Relaxed structures: InAs/In0.5Al0.5As on In0.75Al0.25As(001)

Each layer is strained to the substrate's lattice, and an alloy is one quasirandom cell.

A superlattice of the two layers (12 Al, 48 As and 36 In atoms), relaxed in r2SCAN:
96
Lattice="8.4584 0 0 0 8.4584 0 0 0 35.8595" pbc="T T T"
In 4.244 4.252 0.839
In 8.439 4.251 0.79
In 4.246 8.435 0.797
In 8.441 8.436 0.788
As 2.1 4.249 2.343
As 2.112 8.437 2.328
As 6.356 4.232 2.382
As 6.346 8.454 2.366
In 2.111 2.11 3.873
In 6.348 2.11 3.917
In 2.11 6.347 3.915
In 6.348 6.348 3.925
As 4.218 2.114 5.447
As 0.012 2.113 5.454
As 0.003 6.346 5.472
As 4.226 6.344 5.464
In 0.003 0.004 7.014
In 4.226 0.004 7.01
In 0.003 4.225 7.013
In 4.226 4.225 7.01
As 2.114 0.001 8.564
As 6.345 0.002 8.559
As 2.115 4.228 8.568
As 6.344 4.228 8.563
In 2.112 2.111 10.116
In 6.347 2.112 10.115
In 2.112 6.347 10.117
In 6.347 6.347 10.116
As 0.001 2.112 11.672
As 4.229 2.103 11.659
As 0.002 6.347 11.677
As 4.228 6.355 11.664
In 0.004 0.003 13.235
In 4.226 0.003 13.231
In 0.004 4.226 13.225
In 4.225 4.226 13.19
As 6.326 4.226 14.745
As 2.116 0.013 14.798
As 6.343 0.003 14.782
As 2.133 4.217 14.762
In 6.323 2.13 16.316
In 2.137 6.329 16.31
In 6.322 6.328 16.306
In 2.137 2.131 16.358
As 8.457 6.25 17.825
As 4.252 2.111 17.945
As 8.439 2.207 17.865
As 4.231 6.348 17.906
Al 4.245 4.246 19.237
Al 8.439 4.246 19.24
Al 4.247 8.442 19.255
In 8.436 8.441 19.286
As 2.116 4.231 20.522
As 6.338 4.323 20.603
As 2.232 0.002 20.652
As 6.22 8.367 20.732
In 2.158 2.158 22.14
In 6.306 2.154 22.134
In 2.155 6.304 22.137
Al 6.307 6.306 22.102
As 8.343 6.34 23.493
As 0.001 2.112 23.621
As 4.352 6.227 23.615
As 4.234 2.221 23.744
Al 4.265 4.263 25.11
In 8.417 4.266 25.107
In 4.268 8.417 25.111
In 8.415 8.415 25.107
As 2.221 4.346 26.489
As 6.229 4.232 26.609
As 2.112 8.351 26.608
As 6.342 0.001 26.728
In 2.155 2.154 27.98
Al 6.31 2.151 27.991
Al 2.15 6.31 27.971
Al 6.311 6.311 27.982
As 0.001 6.221 29.242
As 8.352 2.23 29.359
As 4.232 6.34 29.367
As 4.345 2.117 29.484
Al 8.424 4.265 30.745
In 8.42 8.419 30.717
Al 4.262 4.264 30.761
Al 4.264 8.423 30.76
As 2.111 4.234 32.015
As 2.205 0 32.095
As 6.345 4.35 32.142
As 6.249 8.343 32.222
In 2.132 2.139 33.607
In 6.328 2.137 33.612
In 2.131 6.325 33.615
Al 6.328 6.326 33.644
As 8.364 6.342 35.048
As 0.003 2.116 35.131
As 4.325 6.322 35.085
As 4.228 2.133 35.17
